Relaxed structures from a DFT study of Hf(CH3)2Cp2 adsorbed on Hf/N-terminated HfN(100)

They can include metastable forms and reference structures, such as a clean host or a free molecule. Learned potentials proposed many of the starting structures, and made any amorphous part.

A slab (C12H16Hf61N60), relaxed in rev-vdW-DF2 with the first 60 atoms held:
149
Lattice="13.205 0 0 -6.2141 11.6514 0 0 0 27.5" pbc="T T F"
N 0.01 0 6
Hf 8.166 0.388 6
N 3.117 0.777 6
Hf 11.273 1.165 6
N 6.224 1.554 6
Hf 1.175 1.942 6
N 9.331 2.33 6
Hf 4.282 2.719 6
N -0.767 3.107 6
Hf 7.389 3.495 6
N 2.34 3.884 6
Hf 10.496 4.272 6
N 5.447 4.661 6
Hf 0.398 5.049 6
N 8.554 5.437 6
Hf 3.505 5.826 6
N -1.544 6.214 6
Hf 6.613 6.603 6
N 1.563 6.991 6
Hf -3.485 7.379 6
N 4.671 7.768 6
Hf -0.378 8.156 6
N 7.778 8.544 6
Hf 2.729 8.933 6
N -2.32 9.321 6
Hf 5.836 9.71 6
N 0.787 10.098 6
Hf -4.262 10.486 6
N 3.894 10.875 6
Hf -1.155 11.263 6
Hf 0.01 0 8.265
N 8.166 0.388 8.265
Hf 3.117 0.777 8.265
N 11.273 1.165 8.265
Hf 6.224 1.554 8.265
N 1.175 1.942 8.265
Hf 9.331 2.33 8.265
N 4.282 2.719 8.265
Hf -0.767 3.107 8.265
N 7.389 3.495 8.265
Hf 2.34 3.884 8.265
N 10.496 4.272 8.265
Hf 5.447 4.661 8.265
N 0.398 5.049 8.265
Hf 8.554 5.437 8.265
N 3.505 5.826 8.265
Hf -1.544 6.214 8.265
N 6.613 6.603 8.265
Hf 1.563 6.991 8.265
N -3.485 7.379 8.265
Hf 4.671 7.768 8.265
N -0.378 8.156 8.265
Hf 7.778 8.544 8.265
N 2.729 8.933 8.265
Hf -2.32 9.321 8.265
N 5.836 9.71 8.265
Hf 0.787 10.098 8.265
N -4.262 10.486 8.265
Hf 3.894 10.875 8.265
N -1.155 11.263 8.265
Hf 8.163 0.39 10.53
Hf 11.281 1.161 10.534
Hf 1.169 1.934 10.535
Hf 4.283 2.719 10.529
Hf 7.387 3.495 10.53
Hf 10.496 4.272 10.53
Hf 0.4 5.049 10.53
Hf 3.505 5.825 10.529
Hf 6.619 6.61 10.535
Hf -3.494 7.383 10.534
Hf -0.375 8.154 10.53
Hf 2.727 8.932 10.531
Hf 5.851 9.714 10.543
Hf -4.278 10.482 10.543
Hf -1.153 11.263 10.531
N 0.009 0.002 10.563
N 3.115 0.773 10.571
N 6.223 1.555 10.567
N 9.334 2.329 10.573
N -0.767 3.108 10.57
N 2.339 3.879 10.573
N 5.448 4.665 10.573
N 8.555 5.436 10.569
N -1.547 6.216 10.573
N 1.565 6.989 10.567
N 4.673 7.771 10.57
N 7.779 8.543 10.563
N -2.324 9.322 10.57
N 0.787 10.098 10.565
N 3.897 10.874 10.57
Hf 3.125 0.78 12.718
Hf 6.225 1.552 12.723
Hf 9.329 2.331 12.725
Hf -0.768 3.109 12.721
Hf 2.341 3.887 12.725
Hf 5.446 4.657 12.725
Hf 8.555 5.434 12.721
Hf -1.541 6.213 12.724
Hf 1.562 6.992 12.723
Hf 4.663 7.764 12.717
Hf -2.311 9.32 12.716
Hf 0.787 10.098 12.722
Hf 3.885 10.875 12.716
Hf 0.008 0.008 12.77
N 11.266 1.17 12.844
N 1.179 1.95 12.842
N 6.608 6.594 12.842
N -3.478 7.374 12.845
Hf 7.78 8.536 12.77
N 5.825 9.707 12.844
N -4.251 10.489 12.844
N 8.164 0.389 12.857
N 4.283 2.719 12.856
N 7.389 3.495 12.857
N 10.496 4.272 12.855
N 0.399 5.049 12.857
N 3.504 5.825 12.856
N -0.377 8.155 12.857
N 2.727 8.932 12.86
N -1.154 11.263 12.86
H 6.816 8.601 15
H -4.578 8.973 15.02
H 6.16 11.229 15.018
H -5.233 11.596 15
C 7.762 8.563 15.582
C -6.18 11.639 15.579
H -0.176 1.04 15.826
H 7.974 7.512 15.832
H 4.489 9.627 15.952
H -2.896 10.527 15.989
C 4.92 9.619 16.953
C -3.343 10.558 16.983
H 2.255 1.048 17.169
H 5.55 7.486 17.192
Hf 7.388 10.101 17.216
C 2.307 0.051 17.6
H 10.91 0.096 17.611
C 5.484 8.491 17.602
H -3.147 8.441 17.686
C 5.034 10.736 17.824
C -3.48 9.459 17.873
C 5.959 8.909 18.872
C -4.407 11.313 18.87
C -4.136 9.925 19.041
C 5.675 10.298 19.011
H 1.322 0.312 19.593
H 6.438 8.276 19.614
H -4.38 9.331 19.918
H 5.9 10.912 19.88

A slab (C12H16Hf61N60), relaxed in rev-vdW-DF2 with the first 60 atoms held:
149
Lattice="13.205 0 0 -6.2141 11.6514 0 0 0 27.5" pbc="T T F"
N 0.01 0 6
Hf 8.166 0.388 6
N 3.117 0.777 6
Hf 11.273 1.165 6
N 6.224 1.554 6
Hf 1.175 1.942 6
N 9.331 2.33 6
Hf 4.282 2.719 6
N -0.767 3.107 6
Hf 7.389 3.495 6
N 2.34 3.884 6
Hf 10.496 4.272 6
N 5.447 4.661 6
Hf 0.398 5.049 6
N 8.554 5.437 6
Hf 3.505 5.826 6
N -1.544 6.214 6
Hf 6.613 6.603 6
N 1.563 6.991 6
Hf -3.485 7.379 6
N 4.671 7.768 6
Hf -0.378 8.156 6
N 7.778 8.544 6
Hf 2.729 8.933 6
N -2.32 9.321 6
Hf 5.836 9.71 6
N 0.787 10.098 6
Hf -4.262 10.486 6
N 3.894 10.875 6
Hf -1.155 11.263 6
Hf 0.01 0 8.265
N 8.166 0.388 8.265
Hf 3.117 0.777 8.265
N 11.273 1.165 8.265
Hf 6.224 1.554 8.265
N 1.175 1.942 8.265
Hf 9.331 2.33 8.265
N 4.282 2.719 8.265
Hf -0.767 3.107 8.265
N 7.389 3.495 8.265
Hf 2.34 3.884 8.265
N 10.496 4.272 8.265
Hf 5.447 4.661 8.265
N 0.398 5.049 8.265
Hf 8.554 5.437 8.265
N 3.505 5.826 8.265
Hf -1.544 6.214 8.265
N 6.613 6.603 8.265
Hf 1.563 6.991 8.265
N -3.485 7.379 8.265
Hf 4.671 7.768 8.265
N -0.378 8.156 8.265
Hf 7.778 8.544 8.265
N 2.729 8.933 8.265
Hf -2.32 9.321 8.265
N 5.836 9.71 8.265
Hf 0.787 10.098 8.265
N -4.262 10.486 8.265
Hf 3.894 10.875 8.265
N -1.155 11.263 8.265
Hf 8.181 0.393 10.543
Hf 11.258 1.161 10.544
Hf 1.177 1.942 10.531
Hf 4.279 2.721 10.53
Hf 7.397 3.492 10.534
Hf 10.49 4.265 10.535
Hf 0.399 5.05 10.529
Hf 3.504 5.825 10.53
Hf 6.612 6.603 10.53
Hf -3.484 7.38 10.53
Hf -0.379 8.155 10.529
Hf 2.735 8.941 10.535
Hf 5.827 9.713 10.534
Hf -4.259 10.485 10.53
Hf -1.157 11.263 10.531
N 0.007 0.001 10.57
N 3.117 0.777 10.565
N 6.227 1.553 10.571
N 9.33 2.332 10.563
N -0.769 3.103 10.57
N 2.339 3.885 10.567
N 5.45 4.659 10.573
N 8.554 5.439 10.569
N -1.545 6.209 10.573
N 1.565 6.996 10.573
N 4.671 7.767 10.569
N 7.774 8.546 10.573
N -2.319 9.32 10.567
N 0.789 10.102 10.57
N 3.894 10.873 10.563
Hf 0.019 -0.001 12.717
Hf 3.117 0.777 12.722
Hf 6.215 1.554 12.716
Hf -0.759 3.111 12.717
Hf 2.342 3.883 12.723
Hf 5.445 4.662 12.724
Hf 8.553 5.44 12.721
Hf -1.543 6.218 12.725
Hf 1.562 6.987 12.725
Hf 4.671 7.765 12.721
Hf 7.78 8.544 12.725
Hf -2.322 9.323 12.722
Hf 0.779 10.094 12.717
N 8.155 0.386 12.844
N 11.283 1.168 12.844
Hf 9.329 2.338 12.77
N 7.382 3.501 12.845
N 10.501 4.281 12.842
N 2.724 8.925 12.841
N 5.843 9.704 12.845
Hf 3.896 10.867 12.769
N 1.177 1.942 12.86
N 4.281 2.72 12.857
N 0.399 5.05 12.856
N 3.505 5.825 12.857
N 6.612 6.603 12.855
N -3.485 7.38 12.857
N -0.379 8.155 12.856
N -4.261 10.486 12.857
N -1.157 11.263 12.86
H 8.497 1.916 15.027
H 10.307 2.285 15.005
H 2.917 10.935 14.991
H 4.73 11.297 15.021
C 9.365 2.318 15.591
C 3.861 10.886 15.574
H 9.155 3.368 15.848
H 4.066 9.832 15.817
H 6.841 0.223 15.946
H -0.644 1.482 15.95
C 7.259 0.258 16.953
C 12.162 1.357 16.957
Hf 9.72 0.766 17.217
H 1.693 9.794 17.285
H 6.265 10.827 17.344
H 7.01 2.409 17.519
H -1.742 3.42 17.47
C 12.114 0.141 17.687
C 1.612 10.814 17.653
C 7.354 1.411 17.777
C 11.578 2.377 17.753
C 11.488 0.405 18.932
C 2.07 11.289 18.91
C 7.989 1.029 18.987
C 11.157 1.789 18.974
H 2.543 10.692 19.685
H 5.097 11.332 19.724
H 8.195 1.68 19.832
H 10.685 2.308 19.803

A slab (C12H16Hf61N60), relaxed in rev-vdW-DF2 with the first 60 atoms held:
149
Lattice="13.205 0 0 -6.2141 11.6514 0 0 0 27.5" pbc="T T F"
N 0.01 0 6
Hf 8.166 0.388 6
N 3.117 0.777 6
Hf 11.273 1.165 6
N 6.224 1.554 6
Hf 1.175 1.942 6
N 9.331 2.33 6
Hf 4.282 2.719 6
N -0.767 3.107 6
Hf 7.389 3.495 6
N 2.34 3.884 6
Hf 10.496 4.272 6
N 5.447 4.661 6
Hf 0.398 5.049 6
N 8.554 5.437 6
Hf 3.505 5.826 6
N -1.544 6.214 6
Hf 6.613 6.603 6
N 1.563 6.991 6
Hf -3.485 7.379 6
N 4.671 7.768 6
Hf -0.378 8.156 6
N 7.778 8.544 6
Hf 2.729 8.933 6
N -2.32 9.321 6
Hf 5.836 9.71 6
N 0.787 10.098 6
Hf -4.262 10.486 6
N 3.894 10.875 6
Hf -1.155 11.263 6
Hf 0.01 0 8.265
N 8.166 0.388 8.265
Hf 3.117 0.777 8.265
N 11.273 1.165 8.265
Hf 6.224 1.554 8.265
N 1.175 1.942 8.265
Hf 9.331 2.33 8.265
N 4.282 2.719 8.265
Hf -0.767 3.107 8.265
N 7.389 3.495 8.265
Hf 2.34 3.884 8.265
N 10.496 4.272 8.265
Hf 5.447 4.661 8.265
N 0.398 5.049 8.265
Hf 8.554 5.437 8.265
N 3.505 5.826 8.265
Hf -1.544 6.214 8.265
N 6.613 6.603 8.265
Hf 1.563 6.991 8.265
N -3.485 7.379 8.265
Hf 4.671 7.768 8.265
N -0.378 8.156 8.265
Hf 7.778 8.544 8.265
N 2.729 8.933 8.265
Hf -2.32 9.321 8.265
N 5.836 9.71 8.265
Hf 0.787 10.098 8.265
N -4.262 10.486 8.265
Hf 3.894 10.875 8.265
N -1.155 11.263 8.265
Hf 8.165 0.39 10.531
Hf 11.273 1.166 10.529
Hf 1.175 1.94 10.529
Hf 4.283 2.717 10.531
Hf 7.392 3.493 10.53
Hf 10.497 4.27 10.53
Hf 0.402 5.058 10.535
Hf 3.502 5.841 10.543
Hf 6.606 6.608 10.534
Hf -3.486 7.379 10.53
Hf -0.371 8.15 10.534
Hf 2.732 8.917 10.544
Hf 5.832 9.7 10.535
Hf -4.263 10.488 10.53
Hf -1.158 11.265 10.53
N 3.115 0.777 10.567
N 6.224 1.553 10.565
N 9.333 2.329 10.567
N -0.763 3.11 10.573
N 2.342 3.888 10.569
N 5.445 4.663 10.57
N 8.551 5.439 10.573
N -1.545 6.213 10.569
N 1.562 6.991 10.563
N 4.672 7.768 10.564
N 7.779 8.545 10.57
N -2.317 9.319 10.573
N 0.789 10.095 10.571
N 3.891 10.87 10.571
N -6.208 11.648 10.573
Hf 0.013 0.002 12.725
Hf 3.119 0.776 12.722
Hf 6.224 1.553 12.722
Hf 9.329 2.331 12.723
Hf -0.77 3.104 12.725
Hf 2.34 3.875 12.716
Hf 5.452 4.653 12.716
Hf 8.556 5.435 12.725
Hf -1.547 6.213 12.721
Hf 7.78 8.544 12.721
Hf -2.322 9.323 12.725
Hf 0.782 10.105 12.717
Hf 3.893 10.883 12.718
N 0.393 5.041 12.841
N 3.508 5.815 12.843
N 6.62 6.598 12.845
Hf 1.555 6.989 12.769
Hf 4.678 7.769 12.77
N -0.387 8.159 12.845
N 2.726 8.943 12.845
N 5.841 9.717 12.843
N 8.166 0.39 12.86
N 11.273 1.166 12.856
N 1.175 1.94 12.856
N 4.282 2.717 12.861
N 7.39 3.494 12.857
N 10.496 4.271 12.857
N -3.486 7.379 12.855
N -4.262 10.486 12.857
N -1.156 11.264 12.857
H 2.047 6.15 14.992
H 4.681 6.821 15.013
H 1.556 7.931 15.029
H 4.175 8.598 15.02
C 1.583 6.969 15.58
C 4.644 7.769 15.589
H 0.55 6.678 15.825
H 5.675 8.062 15.843
H 3.904 4.539 15.888
H 2.342 10.185 16.012
C 3.775 4.915 16.904
C 2.464 9.765 17.01
Hf 3.117 7.334 17.219
H 1.607 4.526 17.298
H 5.821 5.663 17.418
H 4.631 10.13 17.436
H 0.414 8.999 17.477
C 2.563 4.913 17.642
C 4.783 5.513 17.705
C 1.45 9.134 17.778
C 3.671 9.73 17.756
C 2.817 5.519 18.899
C 4.192 5.889 18.939
C 2.032 8.7 18.996
C 3.407 9.068 18.982
H 2.094 5.658 19.699
H 4.704 6.36 19.774
H 1.514 8.192 19.806
H 4.124 8.89 19.781

A slab (C12H16Hf61N60), relaxed in rev-vdW-DF2 with the first 60 atoms held:
149
Lattice="13.205 0 0 -6.2141 11.6514 0 0 0 27.5" pbc="T T F"
N 0.01 0 6
Hf 8.166 0.388 6
N 3.117 0.777 6
Hf 11.273 1.165 6
N 6.224 1.554 6
Hf 1.175 1.942 6
N 9.331 2.33 6
Hf 4.282 2.719 6
N -0.767 3.107 6
Hf 7.389 3.495 6
N 2.34 3.884 6
Hf 10.496 4.272 6
N 5.447 4.661 6
Hf 0.398 5.049 6
N 8.554 5.437 6
Hf 3.505 5.826 6
N -1.544 6.214 6
Hf 6.613 6.603 6
N 1.563 6.991 6
Hf -3.485 7.379 6
N 4.671 7.768 6
Hf -0.378 8.156 6
N 7.778 8.544 6
Hf 2.729 8.933 6
N -2.32 9.321 6
Hf 5.836 9.71 6
N 0.787 10.098 6
Hf -4.262 10.486 6
N 3.894 10.875 6
Hf -1.155 11.263 6
Hf 0.01 0 8.265
N 8.166 0.388 8.265
Hf 3.117 0.777 8.265
N 11.273 1.165 8.265
Hf 6.224 1.554 8.265
N 1.175 1.942 8.265
Hf 9.331 2.33 8.265
N 4.282 2.719 8.265
Hf -0.767 3.107 8.265
N 7.389 3.495 8.265
Hf 2.34 3.884 8.265
N 10.496 4.272 8.265
Hf 5.447 4.661 8.265
N 0.398 5.049 8.265
Hf 8.554 5.437 8.265
N 3.505 5.826 8.265
Hf -1.544 6.214 8.265
N 6.613 6.603 8.265
Hf 1.563 6.991 8.265
N -3.485 7.379 8.265
Hf 4.671 7.768 8.265
N -0.378 8.156 8.265
Hf 7.778 8.544 8.265
N 2.729 8.933 8.265
Hf -2.32 9.321 8.265
N 5.836 9.71 8.265
Hf 0.787 10.098 8.265
N -4.262 10.486 8.265
Hf 3.894 10.875 8.265
N -1.155 11.263 8.265
Hf 8.166 0.388 10.532
Hf 11.277 1.172 10.537
Hf 1.167 1.944 10.536
Hf 4.286 2.717 10.532
Hf 7.39 3.494 10.531
Hf 10.502 4.266 10.536
Hf 0.398 5.049 10.53
Hf 3.5 5.832 10.536
Hf 6.611 6.604 10.531
Hf -3.489 7.381 10.532
Hf -0.37 8.154 10.536
Hf 2.725 8.926 10.537
Hf 5.835 9.71 10.532
Hf -4.264 10.487 10.531
Hf -1.153 11.262 10.531
N 0.009 0 10.571
N 3.114 0.777 10.572
N 6.226 1.552 10.569
N 9.332 2.329 10.571
N -0.766 3.109 10.564
N 2.342 3.883 10.556
N 5.445 4.663 10.572
N 8.556 5.435 10.572
N -1.545 6.215 10.557
N 1.562 6.989 10.565
N 4.67 7.769 10.571
N 7.776 8.546 10.569
N -2.317 9.32 10.572
N 0.788 10.098 10.571
N 3.894 10.875 10.575
Hf 3.12 0.775 12.724
Hf 6.223 1.554 12.726
Hf 9.329 2.329 12.723
Hf 2.346 3.88 12.698
Hf 5.451 4.659 12.724
Hf 8.551 5.439 12.724
Hf -1.549 6.218 12.698
Hf 4.672 7.769 12.724
Hf 7.778 8.544 12.726
Hf -2.324 9.323 12.724
Hf 0.787 10.1 12.724
Hf 3.894 10.875 12.728
Hf -6.204 11.65 12.724
Hf -0.766 3.11 12.762
N 0.398 5.049 12.807
Hf 1.562 6.988 12.762
N 8.166 0.388 12.858
N 11.271 1.162 12.858
N 1.181 1.94 12.851
N 4.284 2.718 12.863
N 7.389 3.496 12.857
N 10.491 4.277 12.85
N 3.51 5.821 12.851
N 6.612 6.602 12.857
N -3.487 7.38 12.863
N -0.385 8.158 12.851
N 2.731 8.935 12.858
N 5.836 9.71 12.858
N -4.262 10.486 12.857
N -1.155 11.263 12.857
H 0.291 3.102 14.969
H -1.298 4.048 14.977
H 2.075 6.053 14.978
H 0.49 7.003 14.973
C -0.538 3.513 15.581
C 1.317 6.588 15.584
H 2.994 3.572 15.759
H -2.21 6.535 15.794
H -1.042 2.662 16.072
H 1.824 7.435 16.077
C 2.581 3.776 16.749
C -1.792 6.322 16.78
Hf 0.395 5.046 17.007
H 1.307 1.978 17.13
H -0.509 8.113 17.172
H 10.493 4.346 17.288
H 3.503 5.746 17.27
C 1.701 2.931 17.473
C 2.858 4.916 17.548
C -0.904 7.157 17.507
C -2.065 5.173 17.569
C 1.415 3.556 18.712
C -0.611 6.518 18.737
C 2.135 4.787 18.759
C -1.333 5.289 18.776
H 0.781 3.154 19.499
H 0.029 6.908 19.524
H -1.341 4.578 19.598
H 2.149 5.489 19.589
